Relaxed point defects in Sc7Ir8Na15O30 (C2/m)

Each is one defect in a periodic cell, named by the atoms that it adds and removes. Nearby atoms may have rearranged, and its site needn't be the most stable one. Unless it was free, the lattice is the bulk crystal's, which may come from another functional.

Na in place of one Sc atom (Ir16Na31O60Sc13, charge -1, atomic moments summing to 1 μB), loosely relaxed in r2SCAN:
120
Lattice="0 9.3761 0 8.2007 4.6881 0.1001 4.0912 0 -17.3973" pbc="T T T"
Sc 4.094 3.111 -17.385
Sc 4.095 6.264 -17.387
Sc 12.276 4.688 -17.263
O 5.528 4.688 -17.151
O 5.482 1.559 -17.034
O 5.482 7.816 -17.032
Na 7.2 3.088 -16.488
Na 7.201 6.287 -16.488
Na 7.154 9.375 -16.49
O 8.958 4.688 -15.923
O 8.866 7.778 -15.898
O 8.864 10.973 -15.897
Ir 10.322 6.271 -15.622
Ir 10.32 12.48 -15.621
Sc 10.2 9.377 -15.522
O 11.689 7.856 -15.256
O 11.689 10.896 -15.257
O 11.661 4.687 -15.233
Na 5.14 4.687 -14.743
Na 5.175 1.564 -14.643
Na 5.175 7.809 -14.643
O 6.805 3.139 -14.152
O 6.803 6.232 -14.152
O 6.91 9.373 -14.234
Sc 8.262 4.688 -13.882
Ir 8.201 7.794 -13.872
Ir 8.2 10.953 -13.872
O 9.668 6.248 -13.632
O 9.666 12.502 -13.63
O 9.545 9.373 -13.521
Na 11.224 7.815 -12.954
Na 3.196 9.374 -12.985
Na 11.223 10.935 -12.954
O 4.692 4.687 -12.493
O 4.694 1.759 -12.323
O 4.695 7.614 -12.323
Ir 6.145 3.176 -12.143
Ir 6.146 6.198 -12.141
Na 6.124 9.374 -12.113
O 7.633 4.687 -11.867
O 7.569 7.618 -11.92
O 7.568 11.129 -11.919
Na 9.273 6.256 -11.267
Na 9.084 9.374 -11.287
Na 9.272 12.493 -11.269
O 2.627 3.188 -10.743
O 2.628 6.186 -10.746
O 2.705 9.376 -10.719
Sc 4.087 4.685 -10.487
Ir 4.043 1.595 -10.369
Ir 4.043 7.779 -10.37
O 5.499 3.118 -10.137
O 5.498 6.257 -10.137
O 5.323 9.376 -9.999
Na 7.096 7.818 -9.587
Na 7.096 10.933 -9.586
Na 7.194 4.688 -9.546
O 8.839 6.249 -8.959
O 8.84 12.501 -8.958
O 8.796 9.375 -8.858
Sc 2.054 9.375 -8.693
Sc 10.238 7.794 -8.621
Sc 10.238 10.956 -8.624
O 3.453 4.688 -8.44
O 3.417 1.555 -8.306
O 3.418 7.819 -8.306
Na 5.143 3.086 -7.824
Na 5.144 6.287 -7.824
Na 5.09 9.375 -7.74
O 6.873 4.687 -7.214
O 6.782 7.77 -7.161
O 6.781 10.981 -7.161
Ir 8.244 6.27 -6.922
Ir 8.243 12.481 -6.922
Sc 8.151 9.377 -6.849
O 9.584 4.687 -6.557
O 9.612 7.858 -6.56
O 9.613 10.893 -6.562
Na 3.088 4.688 -6.076
Na 3.063 1.607 -6.035
Na 3.063 7.768 -6.035
O 4.743 3.115 -5.451
O 4.743 6.258 -5.451
O 4.757 9.376 -5.433
Sc 6.166 4.687 -5.202
Ir 6.145 7.807 -5.16
Ir 6.145 10.944 -5.16
O 7.575 6.271 -4.915
O 7.575 12.48 -4.913
O 7.496 9.375 -4.815
Na 9.217 7.793 -4.26
Na 9.217 10.958 -4.26
Na 9.219 4.688 -4.242
O 2.739 4.688 -3.799
O 2.66 1.582 -3.681
O 2.66 7.792 -3.679
Ir 4.091 3.12 -3.442
Ir 4.091 6.255 -3.442
Sc 4.081 9.375 -3.415
O 5.476 4.687 -3.17
O 5.494 7.801 -3.143
O 5.494 10.951 -3.143
Na 7.171 6.286 -2.568
Na 7.172 12.464 -2.567
Na 7.154 9.375 -2.542
O 0.62 3.168 -2.046
O 0.62 6.206 -2.047
O 0.646 9.376 -2.02
Sc 2.084 4.686 -1.776
Ir 1.991 1.58 -1.677
Ir 1.99 7.794 -1.677
O 3.455 3.086 -1.437
O 3.454 6.288 -1.438
O 3.361 9.375 -1.397
Na 5.141 4.688 -0.841
Na 5.102 7.782 -0.798
Na 5.102 10.97 -0.797
O 6.81 6.253 -0.283
O 6.811 12.498 -0.281
O 6.789 9.375 -0.162

Na in place of one Ir atom (Ir15Na31O60Sc14, charge -2), loosely relaxed in r2SCAN:
120
Lattice="0 9.3761 0 8.2007 4.6881 0.1001 4.0912 0 -17.3973" pbc="T T T"
Sc 12.254 4.697 -17.283
Sc 12.257 7.811 -17.276
Sc 12.259 10.952 -17.28
O 5.499 4.701 -17.167
O 5.459 1.566 -17.059
O 5.464 7.818 -17.044
Na 7.196 3.11 -16.523
Na 7.185 6.269 -16.466
Na 7.124 9.39 -16.449
O 8.967 4.712 -15.934
O 8.836 7.781 -15.904
O 8.828 10.991 -15.89
Ir 10.307 6.282 -15.653
Ir 10.289 12.49 -15.64
Sc 10.17 9.386 -15.481
O 11.645 4.693 -15.269
O 11.671 7.88 -15.262
O 11.66 10.893 -15.265
Na 5.142 1.626 -14.683
Na 5.134 4.669 -14.693
Na 5.102 7.768 -14.682
O 6.848 3.149 -14.321
O 6.771 6.256 -14.163
O 6.794 9.363 -14.151
Ir 8.185 7.789 -13.878
Ir 8.168 10.95 -13.855
Sc 8.145 4.653 -13.832
O 9.641 6.282 -13.699
O 9.629 12.461 -13.666
O 9.533 9.355 -13.502
Na 3.116 3.07 -13.029
Na 11.24 14.013 -12.954
Na 11.234 10.951 -12.923
O 4.627 4.746 -12.486
O 4.627 1.408 -12.404
O 4.721 7.715 -12.345
Na 6.153 3.098 -12.151
Ir 6.148 6.181 -12.135
Sc 6.133 9.414 -12.116
O 7.717 4.758 -11.861
O 7.547 7.731 -11.887
O 7.621 10.785 -11.824
Na 9.27 6.284 -11.304
Na 9.224 9.329 -11.25
Na 9.174 12.433 -11.291
O 2.712 9.342 -10.752
O 2.669 3.146 -10.723
O 2.646 6.22 -10.714
Sc 4.189 4.658 -10.524
Ir 4.073 1.577 -10.39
Ir 4.062 7.771 -10.37
O 5.527 6.274 -10.118
O 5.425 9.353 -10.075
O 5.448 3.121 -9.991
Na 7.209 4.671 -9.589
Na 7.175 7.769 -9.54
Na 7.132 11.002 -9.543
O 8.886 6.256 -8.932
O 8.876 12.517 -8.922
O 8.826 9.372 -8.834
Sc 2.1 3.126 -8.706
Sc 2.079 6.262 -8.72
Sc 2.109 9.387 -8.748
O 3.452 4.711 -8.39
O 3.469 1.578 -8.304
O 3.463 7.822 -8.3
Na 5.157 3.108 -7.788
Na 5.166 6.276 -7.827
Na 5.129 9.39 -7.772
O 6.892 4.704 -7.214
O 6.797 7.782 -7.148
O 6.803 10.978 -7.136
Ir 8.266 6.279 -6.913
Ir 8.259 12.492 -6.908
Sc 8.189 9.379 -6.847
O 9.606 4.697 -6.578
O 9.639 7.859 -6.538
O 9.623 10.91 -6.54
Na 3.098 4.704 -6.06
Na 3.081 1.603 -6.041
Na 3.079 7.782 -6.043
O 4.756 3.122 -5.441
O 4.752 6.266 -5.443
O 4.766 9.38 -5.433
Sc 6.186 4.696 -5.21
Ir 6.154 7.816 -5.154
Ir 6.154 10.945 -5.149
O 7.582 6.278 -4.9
O 7.576 12.488 -4.892
O 7.505 9.379 -4.808
Na 1.027 0.004 -4.363
Na 1.024 3.111 -4.353
Na 9.218 10.97 -4.254
O 2.735 4.698 -3.792
O 2.664 1.586 -3.692
O 2.66 7.803 -3.684
Ir 4.088 3.132 -3.442
Ir 4.087 6.261 -3.438
Sc 4.078 9.383 -3.411
O 5.471 4.697 -3.175
O 5.49 7.81 -3.139
O 5.486 10.958 -3.134
Na 7.17 6.295 -2.578
Na 7.163 12.475 -2.57
Na 7.144 9.382 -2.536
O 0.612 3.173 -2.053
O 0.604 6.217 -2.054
O 0.644 9.379 -2.04
Sc 2.056 4.697 -1.765
Ir 1.981 1.587 -1.69
Ir 1.981 7.796 -1.683
O 3.439 3.096 -1.447
O 3.443 6.291 -1.436
O 3.35 9.379 -1.393
Na 5.131 4.696 -0.845
Na 5.08 7.788 -0.788
Na 5.079 10.973 -0.786
O 6.801 6.257 -0.328
O 6.793 12.509 -0.307
O 6.757 9.383 -0.17

Na in place of one Ir atom (Ir15Na31O60Sc14, charge -1, atomic moments summing to 0.9 μB), loosely relaxed in r2SCAN:
120
Lattice="0 9.3761 0 8.2007 4.6881 0.1001 4.0912 0 -17.3973" pbc="T T T"
Sc 12.279 7.81 -17.286
Sc 12.28 10.955 -17.287
O 5.511 4.702 -17.161
O 5.472 1.567 -17.049
O 5.476 7.82 -17.034
Na 7.202 3.099 -16.532
Na 7.193 6.276 -16.484
Na 7.136 9.392 -16.454
O 8.96 4.714 -15.933
O 8.835 7.791 -15.871
O 8.833 10.988 -15.873
Ir 10.31 6.287 -15.643
Ir 10.291 12.487 -15.628
Sc 10.195 9.39 -15.5
O 11.644 4.696 -15.276
O 11.678 7.877 -15.256
O 11.669 10.901 -15.251
Na 5.142 1.616 -14.699
Na 5.144 4.661 -14.732
Na 5.11 7.779 -14.706
O 6.845 3.146 -14.304
O 6.772 6.237 -14.154
O 6.802 9.351 -14.144
Sc 8.178 4.621 -13.901
Ir 8.177 7.777 -13.865
Ir 8.171 10.94 -13.849
O 9.633 6.276 -13.676
O 9.628 12.459 -13.634
O 9.533 9.341 -13.503
Na 3.125 3.078 -13.034
Na 11.243 14.014 -12.966
Na 11.218 10.954 -12.924
O 4.711 4.82 -12.467
O 4.626 1.423 -12.422
O 4.771 7.68 -12.338
Na 6.151 3.088 -12.151
Ir 6.157 6.187 -12.148
Sc 6.124 9.463 -12.112
O 7.63 4.822 -11.883
O 7.499 7.689 -11.904
O 7.618 10.792 -11.809
Na 9.293 6.276 -11.304
Na 9.163 12.436 -11.279
Na 9.222 9.327 -11.243
O 2.67 3.149 -10.733
O 2.655 6.214 -10.718
O 2.713 9.332 -10.745
Sc 4.156 4.635 -10.456
Ir 4.067 1.57 -10.395
Ir 4.065 7.763 -10.377
O 5.531 6.258 -10.137
O 5.421 9.348 -10.083
O 5.449 3.123 -10.004
Na 7.194 4.664 -9.56
Na 7.157 7.781 -9.521
Na 7.121 10.993 -9.531
O 8.864 6.253 -8.964
O 8.859 12.512 -8.946
O 8.816 9.369 -8.842
Sc 2.065 3.116 -8.69
Sc 2.049 6.258 -8.714
Sc 2.071 9.384 -8.727
O 3.447 4.704 -8.407
O 3.45 1.572 -8.324
O 3.447 7.819 -8.335
Na 5.146 3.096 -7.774
Na 5.157 6.275 -7.818
Na 5.11 9.384 -7.768
O 6.891 4.702 -7.208
O 6.792 7.778 -7.161
O 6.797 10.978 -7.147
Ir 8.259 6.28 -6.92
Ir 8.251 12.488 -6.912
Sc 8.168 9.379 -6.833
O 9.604 4.695 -6.576
O 9.621 10.906 -6.551
O 9.633 7.86 -6.545
Na 3.092 4.704 -6.059
Na 3.078 1.603 -6.036
Na 3.078 7.782 -6.043
O 4.748 6.269 -5.451
O 4.75 3.122 -5.445
O 4.766 9.381 -5.435
Sc 6.17 4.697 -5.195
Ir 6.152 7.811 -5.157
Ir 6.151 10.952 -5.15
O 7.584 6.277 -4.919
O 7.576 12.491 -4.907
O 7.504 9.381 -4.807
Na 1.027 0.004 -4.363
Na 1.025 3.115 -4.352
Na 9.218 10.979 -4.253
O 2.741 4.702 -3.793
O 2.665 1.589 -3.688
O 2.663 7.806 -3.68
Ir 4.091 3.128 -3.442
Ir 4.093 6.271 -3.44
Sc 4.084 9.386 -3.411
O 5.475 4.699 -3.167
O 5.498 7.814 -3.143
O 5.492 10.961 -3.138
Na 7.174 6.3 -2.576
Na 7.165 12.479 -2.567
Na 7.15 9.389 -2.535
O 0.617 3.178 -2.048
O 0.61 6.22 -2.047
O 0.649 9.382 -2.043
Sc 2.073 4.701 -1.774
Ir 1.99 1.593 -1.69
Ir 1.989 7.798 -1.682
O 3.447 3.098 -1.444
O 3.452 6.297 -1.434
O 3.353 9.382 -1.391
Na 5.142 4.696 -0.842
Na 5.089 7.791 -0.785
Na 5.087 10.976 -0.788
O 6.811 6.259 -0.305
O 6.803 12.51 -0.28
O 6.766 9.385 -0.153
Sc 8.187 4.699 0.1

Sc in place of one O atom (Ir16Na30O59Sc15, charge +1), loosely relaxed in r2SCAN:
120
Lattice="0 9.3761 0 8.2007 4.6881 0.1001 4.0912 0 -17.3973" pbc="T T T"
O 5.529 4.683 -17.154
O 5.486 7.806 -17.051
O 5.496 1.565 -17.04
Na 7.207 3.086 -16.526
Na 7.174 6.301 -16.539
Na 7.14 9.372 -16.47
O 8.907 4.693 -15.99
O 8.818 7.772 -15.883
O 8.823 10.967 -15.891
Ir 10.291 6.274 -15.663
Ir 10.282 12.472 -15.685
Sc 10.196 9.362 -15.566
O 11.624 4.682 -15.328
O 11.673 7.836 -15.3
O 11.647 10.899 -15.317
Na 5.137 1.605 -14.681
Na 5.15 4.663 -14.737
Na 5.108 7.758 -14.73
O 6.775 9.337 -14.153
O 6.747 6.179 -14.107
Sc 8.266 4.763 -14.029
O 6.915 3.2 -13.905
Ir 8.13 7.764 -13.887
Ir 8.158 10.905 -13.887
O 9.653 6.298 -13.664
O 9.61 12.448 -13.723
O 9.496 9.313 -13.566
Na 3.217 3.124 -13.135
Na 11.298 10.99 -13.091
Na 11.222 4.649 -13.039
O 4.569 4.83 -12.577
O 4.544 1.447 -12.438
O 4.607 7.818 -12.403
Sc 5.971 9.388 -12.154
Ir 6.171 6.062 -12.063
O 7.464 7.737 -11.874
O 7.494 10.782 -11.876
Ir 6.708 3.428 -11.835
Na 9.43 6.761 -11.582
Na 9.411 11.89 -11.645
Na 9.135 9.322 -11.263
O 2.694 3.224 -10.736
O 10.666 4.73 -10.683
O 2.671 6.157 -10.707
Sc 8.486 4.633 -10.576
Sc 4.153 4.684 -10.639
Ir 4.039 1.605 -10.443
Ir 3.971 7.812 -10.418
O 5.52 3.081 -10.086
O 5.405 6.371 -10.113
O 5.325 9.376 -10.103
Na 7.104 7.813 -9.555
Na 7.143 10.952 -9.537
Na 6.526 4.793 -9.099
O 8.76 6.144 -9.073
O 8.815 12.632 -9.038
O 8.822 9.38 -8.878
Sc 2.068 3.163 -8.712
Sc 2.063 6.245 -8.713
Sc 2.164 9.407 -8.566
O 3.458 4.695 -8.416
O 3.438 1.602 -8.331
O 3.422 7.825 -8.318
Na 5.137 9.395 -7.765
Na 5.084 3.027 -7.723
Na 5.038 6.384 -7.706
O 6.789 7.77 -7.195
O 6.803 10.992 -7.186
O 6.888 4.694 -7.061
Ir 8.244 6.276 -6.937
Ir 8.251 12.493 -6.926
Sc 8.154 9.379 -6.833
O 9.619 7.859 -6.592
O 9.617 10.901 -6.586
O 9.596 4.702 -6.531
Na 3.062 1.621 -5.982
Na 3.074 4.689 -6.05
Na 3.051 7.769 -5.981
O 4.74 6.269 -5.452
O 4.747 3.114 -5.448
O 4.762 9.377 -5.444
Ir 6.154 7.812 -5.174
Ir 6.155 10.944 -5.172
Sc 6.111 4.696 -5.105
O 7.603 6.293 -4.961
O 7.595 12.467 -4.956
O 7.506 9.375 -4.827
Na 1.028 3.114 -4.354
Na 1.025 6.263 -4.353
Na 9.216 4.69 -4.238
O 2.754 4.689 -3.789
O 2.673 1.591 -3.686
O 2.672 7.786 -3.69
Ir 4.103 3.12 -3.438
Ir 4.102 6.259 -3.44
Sc 4.081 9.376 -3.406
O 5.507 7.805 -3.172
O 5.504 10.948 -3.172
O 5.492 4.69 -3.117
Na 7.184 6.301 -2.565
Na 7.157 9.373 -2.554
Na 7.187 12.45 -2.576
O 0.631 3.167 -2.063
O 0.631 6.201 -2.067
O 0.658 9.379 -2.061
Sc 2.091 4.684 -1.778
Ir 2 1.584 -1.689
Ir 1.996 7.791 -1.695
O 3.463 3.082 -1.445
O 3.458 6.293 -1.449
O 3.363 9.373 -1.4
Na 5.158 4.685 -0.853
Na 5.1 7.776 -0.811
Na 5.101 10.966 -0.817
O 6.818 6.249 -0.289
O 6.825 12.498 -0.317
O 6.773 9.365 -0.187
Sc 0.013 3.113 -0.023
Sc 0.02 9.371 -0.029
Sc 8.2 10.942 0.07

Sc in place of one O atom (Ir16Na30O59Sc15, charge +3), loosely relaxed in r2SCAN:
120
Lattice="0 9.3761 0 8.2007 4.6881 0.1001 4.0912 0 -17.3973" pbc="T T T"
O 5.555 4.688 -17.144
O 5.52 1.568 -17.034
O 5.52 7.808 -17.033
Na 7.224 3.078 -16.568
Na 7.223 6.297 -16.568
Na 7.173 9.376 -16.478
O 8.943 4.688 -16.007
O 8.843 7.778 -15.841
O 8.842 10.972 -15.84
Ir 10.313 6.274 -15.641
Sc 10.239 9.376 -15.574
Ir 10.313 12.476 -15.642
O 11.652 4.686 -15.307
O 11.689 7.841 -15.271
O 11.689 10.909 -15.272
Na 5.167 1.603 -14.755
Na 5.193 4.688 -14.806
Na 5.167 7.774 -14.756
Sc 8.317 4.689 -14.084
O 6.813 9.377 -14.139
O 6.836 3.196 -14.029
O 6.834 6.183 -14.033
Ir 8.18 7.797 -13.862
Ir 8.179 10.956 -13.862
O 9.653 6.285 -13.644
O 9.652 12.47 -13.645
O 9.527 9.376 -13.541
Na 3.196 3.131 -13.14
Na 3.196 6.247 -13.141
Na 3.117 9.379 -13.12
O 4.842 4.689 -12.466
O 4.773 1.604 -12.369
O 4.779 7.771 -12.368
Sc 6.124 9.378 -12.153
Ir 6.28 3.303 -12.024
Ir 6.277 6.08 -12.028
O 7.524 7.768 -11.82
O 7.523 10.991 -11.819
Na 9.45 6.771 -11.586
Na 9.451 11.979 -11.589
Na 9.147 9.376 -11.252
O 2.683 3.231 -10.725
O 10.608 4.693 -10.718
O 2.685 6.147 -10.726
Sc 8.496 4.683 -10.558
Sc 4.075 4.689 -10.472
Ir 4.001 1.586 -10.426
Ir 4.001 7.793 -10.428
O 5.424 3.042 -10.089
O 5.427 6.339 -10.088
O 5.316 9.378 -10.123
Na 7.079 7.815 -9.516
Na 7.077 10.938 -9.513
Na 6.515 4.687 -9.097
O 8.7 6.099 -9.135
O 8.708 12.645 -9.133
O 8.787 9.377 -8.893
Sc 10.182 7.835 -8.589
Sc 10.181 10.923 -8.592
Sc 2.092 9.378 -8.519
O 3.365 1.568 -8.373
O 3.411 4.689 -8.427
O 3.365 7.811 -8.374
Na 5.097 9.376 -7.76
Na 5.015 2.996 -7.696
Na 5.017 6.383 -7.698
O 6.772 7.76 -7.213
O 6.77 10.994 -7.213
O 6.868 4.69 -7.065
Ir 8.218 6.266 -6.955
Ir 8.217 12.488 -6.953
Sc 8.094 9.379 -6.793
O 9.587 7.855 -6.597
O 9.588 10.899 -6.599
O 9.561 4.688 -6.511
Na 3.04 1.617 -5.952
Na 3.055 4.689 -6.034
Na 3.04 7.76 -5.953
O 4.738 3.106 -5.458
O 4.736 6.271 -5.461
O 4.757 9.377 -5.439
Ir 6.151 7.811 -5.179
Ir 6.151 10.943 -5.179
Sc 6.083 4.691 -5.092
O 7.604 6.297 -4.997
O 7.602 12.459 -4.995
O 7.498 9.376 -4.805
Na 1.015 0 -4.319
Na 1.024 3.114 -4.329
Na 1.023 6.263 -4.329
O 2.759 4.689 -3.788
O 2.677 1.594 -3.68
O 2.677 7.782 -3.679
Ir 4.109 3.119 -3.439
Ir 4.11 6.259 -3.44
Sc 4.08 9.377 -3.391
O 5.516 7.805 -3.183
O 5.515 10.95 -3.183
O 5.504 4.688 -3.11
Na 7.189 6.303 -2.557
Na 7.189 12.45 -2.557
Na 7.165 9.376 -2.534
O 0.666 9.377 -2.053
O 0.641 3.168 -2.049
O 0.642 6.208 -2.05
Sc 2.113 4.687 -1.783
Ir 2.014 1.584 -1.684
Ir 2.013 7.792 -1.684
O 3.48 3.079 -1.451
O 3.479 6.297 -1.451
O 3.38 9.376 -1.39
Na 5.187 4.689 -0.857
Na 5.125 7.778 -0.805
Na 5.126 10.975 -0.804
O 6.842 6.255 -0.256
O 6.843 12.496 -0.256
O 6.793 9.375 -0.158
Sc 0.043 3.116 -0.024
Sc 0.043 6.259 -0.026
Sc 0.058 9.375 -0.032

Sc in place of one O atom (Ir16Na30O59Sc15, charge -1), loosely relaxed in r2SCAN:
120
Lattice="0 9.3761 0 8.2007 4.6881 0.1001 4.0912 0 -17.3973" pbc="T T T"
O 5.538 4.681 -17.185
O 5.507 1.548 -17.057
O 5.5 7.808 -17.046
Na 7.226 3.109 -16.515
Na 7.191 6.25 -16.503
Na 7.176 9.373 -16.524
O 8.902 10.928 -15.968
O 8.93 4.698 -15.944
O 8.817 7.806 -15.905
Ir 10.269 6.284 -15.66
Ir 10.292 12.487 -15.68
Sc 10.257 9.368 -15.491
O 11.629 4.712 -15.269
O 11.702 7.818 -15.333
O 11.687 10.933 -15.314
Na 5.24 1.603 -14.788
Na 5.195 7.766 -14.757
Na 4.994 4.7 -14.504
O 6.87 3.153 -14.227
O 6.826 6.239 -14.184
O 6.752 9.386 -14.207
Ir 8.223 10.786 -13.985
Sc 8.173 4.71 -13.91
Ir 8.201 7.998 -13.924
O 9.575 6.347 -13.668
O 9.583 12.456 -13.711
Na 3.258 2.628 -13.297
Na 3.146 6.678 -13.191
Na 11.264 14.039 -12.961
O 3.338 4.65 -12.818
O 4.864 1.645 -12.412
O 4.866 7.703 -12.392
Ir 6.271 3.282 -12.2
Ir 6.227 6.085 -12.168
O 7.507 10.958 -12.107
Sc 9.742 9.089 -12.001
Sc 6.069 9.36 -11.99
O 7.71 4.68 -11.821
O 7.815 8.181 -11.791
Na 9.284 12.425 -11.317
Na 9.179 6.228 -11.248
O 2.568 3.013 -10.802
Sc 4.049 4.852 -10.788
O 2.828 9.363 -10.774
O 10.143 10.432 -10.66
Ir 4.156 1.633 -10.432
Ir 4.117 7.713 -10.392
O 5.425 3.303 -10.281
Na 8.035 10.094 -10.272
O 5.553 6.2 -10.189
O 5.877 9.859 -10.022
Na 7.214 4.775 -9.548
Na 7.13 7.73 -9.471
Na 6.855 11.581 -9.116
O 8.909 6.191 -8.933
O 8.884 12.476 -8.936
Sc 2.179 9.317 -8.78
Sc 2.091 3.084 -8.721
Sc 2.116 6.206 -8.746
O 8.851 9.226 -8.617
O 3.488 4.668 -8.535
O 3.521 1.543 -8.378
O 3.497 7.756 -8.343
Na 5.168 6.233 -7.873
Na 5.194 9.35 -7.853
Na 5.033 3.175 -7.754
O 6.901 4.652 -7.225
O 6.812 7.729 -7.128
O 6.83 10.963 -7.056
Ir 8.294 6.235 -6.907
Ir 8.302 12.464 -6.878
Sc 8.214 9.313 -6.743
O 9.66 4.668 -6.61
O 9.698 7.775 -6.502
O 9.668 10.887 -6.536
Na 3.111 4.678 -6.066
Na 3.122 7.754 -6.061
Na 3.125 1.544 -6.045
O 4.783 6.237 -5.46
O 4.784 3.096 -5.443
O 4.811 9.356 -5.441
Sc 6.215 4.675 -5.204
Ir 6.184 7.78 -5.14
Ir 6.184 10.928 -5.105
O 7.615 6.245 -4.898
O 7.615 12.47 -4.879
O 7.523 9.349 -4.732
Na 1.071 9.356 -4.371
Na 1.066 3.059 -4.332
Na 1.055 6.27 -4.347
O 2.771 4.679 -3.814
O 2.704 1.558 -3.684
O 2.695 7.783 -3.683
Ir 4.122 6.244 -3.45
Ir 4.118 3.108 -3.442
Sc 4.13 9.355 -3.428
O 5.501 4.677 -3.178
O 5.527 7.784 -3.123
O 5.507 10.94 -3.102
Na 7.199 6.265 -2.576
Na 7.198 12.456 -2.581
Na 7.17 9.366 -2.509
O 0.647 3.155 -2.063
O 0.641 6.194 -2.063
O 0.674 9.364 -2.045
Sc 2.111 4.68 -1.799
Ir 2.019 1.568 -1.694
Ir 2.013 7.78 -1.692
O 3.475 3.075 -1.444
O 3.478 6.28 -1.447
O 3.376 9.358 -1.413
Na 5.163 4.677 -0.861
Na 5.119 7.771 -0.793
Na 5.125 10.949 -0.817
O 6.83 6.235 -0.291
O 6.839 12.496 -0.316
O 6.792 9.359 -0.143
Sc 0.036 3.113 -0.023
Sc 0.025 6.245 -0.017
Sc 0.006 9.364 -0.007

Sc in place of one O atom (Ir16Na30O59Sc15, charge -3), loosely relaxed in r2SCAN:
120
Lattice="0 9.3761 0 8.2007 4.6881 0.1001 4.0912 0 -17.3973" pbc="T T T"
Sc 12.251 4.67 -17.291
Sc 12.259 7.798 -17.277
O 5.498 4.669 -17.212
O 5.484 1.538 -17.077
O 5.476 7.804 -17.088
Na 7.178 3.12 -16.458
Na 7.133 6.239 -16.459
Na 7.184 9.365 -16.457
O 8.916 4.704 -15.975
O 8.917 10.98 -15.964
O 8.828 7.732 -15.869
Ir 10.297 6.246 -15.679
Ir 10.304 12.524 -15.719
O 11.685 4.701 -15.264
O 11.686 7.789 -15.297
Sc 10.17 9.356 -15.337
O 11.666 10.95 -15.341
Na 5.237 7.808 -14.777
Na 5.263 1.59 -14.741
Na 4.88 4.652 -14.531
O 6.642 3.281 -14.255
O 6.504 6.084 -14.275
O 6.888 9.367 -14.149
Ir 8.341 10.942 -13.958
Sc 8.015 4.765 -13.925
Ir 8.308 7.81 -13.839
O 9.612 12.606 -13.761
O 9.644 6.181 -13.707
Na 3.187 6.761 -13.284
Na 3.189 2.658 -13.175
Na 11.265 4.699 -12.967
O 3.287 4.72 -12.871
O 4.879 1.636 -12.393
O 4.863 7.749 -12.36
Sc 9.593 9.378 -12.257
Ir 6.244 3.3 -12.19
Ir 6.139 6.073 -12.203
Sc 6.187 9.368 -12.074
O 7.599 11.028 -12.067
O 7.665 4.725 -11.824
O 7.908 8.209 -11.71
Na 9.187 6.324 -11.3
Na 9.302 12.474 -11.322
O 2.673 3.005 -10.766
Sc 4.003 4.833 -10.847
O 2.833 9.371 -10.785
O 10.172 10.407 -10.621
Ir 4.205 1.605 -10.407
Ir 4.106 7.723 -10.364
Na 8.092 9.998 -10.266
O 5.439 3.293 -10.227
O 5.538 6.206 -10.175
O 5.947 9.802 -10.056
Na 7.212 4.785 -9.568
Na 7.146 7.712 -9.5
Na 6.918 11.539 -9.163
O 8.938 6.193 -8.916
O 8.91 12.488 -8.911
Sc 2.146 3.093 -8.758
Sc 2.159 6.209 -8.759
Sc 2.226 9.321 -8.802
O 8.89 9.218 -8.58
O 3.506 4.67 -8.461
O 3.555 1.538 -8.345
O 3.524 7.761 -8.303
Na 5.182 6.227 -7.882
Na 5.235 9.344 -7.874
Na 5.082 3.17 -7.789
O 6.91 4.655 -7.237
O 6.826 7.73 -7.12
O 6.849 10.956 -7.061
Ir 8.307 6.235 -6.899
Ir 8.312 12.464 -6.872
Sc 8.247 9.301 -6.737
O 9.669 4.668 -6.608
O 9.709 7.76 -6.477
O 9.674 10.895 -6.513
Na 3.146 1.538 -6.055
Na 3.125 4.667 -6.075
Na 3.135 7.753 -6.06
O 4.795 6.227 -5.461
O 4.8 3.089 -5.448
O 4.823 9.348 -5.424
Sc 6.233 4.667 -5.224
Ir 6.192 7.772 -5.134
Ir 6.195 10.919 -5.107
O 7.621 6.234 -4.885
O 7.622 12.466 -4.868
O 7.528 9.34 -4.721
Na 1.074 9.352 -4.373
Na 1.068 3.05 -4.323
Na 1.059 6.259 -4.343
O 2.77 4.666 -3.809
O 2.705 1.545 -3.699
O 2.696 7.777 -3.709
Ir 4.117 6.233 -3.454
Ir 4.116 3.097 -3.446
Sc 4.108 9.343 -3.402
O 5.496 4.667 -3.191
O 5.517 7.776 -3.122
O 5.503 10.924 -3.107
Na 7.193 6.257 -2.579
Na 7.195 12.449 -2.588
Na 7.155 9.347 -2.495
O 0.635 3.134 -2.064
O 0.633 6.192 -2.079
O 0.674 9.359 -2.046
Sc 2.071 4.665 -1.775
Ir 2.015 1.561 -1.697
Ir 2.008 7.77 -1.707
O 3.462 6.264 -1.458
O 3.466 3.074 -1.45
O 3.378 9.348 -1.392
Na 5.136 4.676 -0.867
Na 5.095 7.763 -0.755
Na 5.108 10.942 -0.796
O 6.817 12.482 -0.374
O 6.808 6.234 -0.345
O 6.764 9.343 -0.153
Sc 8.163 10.914 0.101
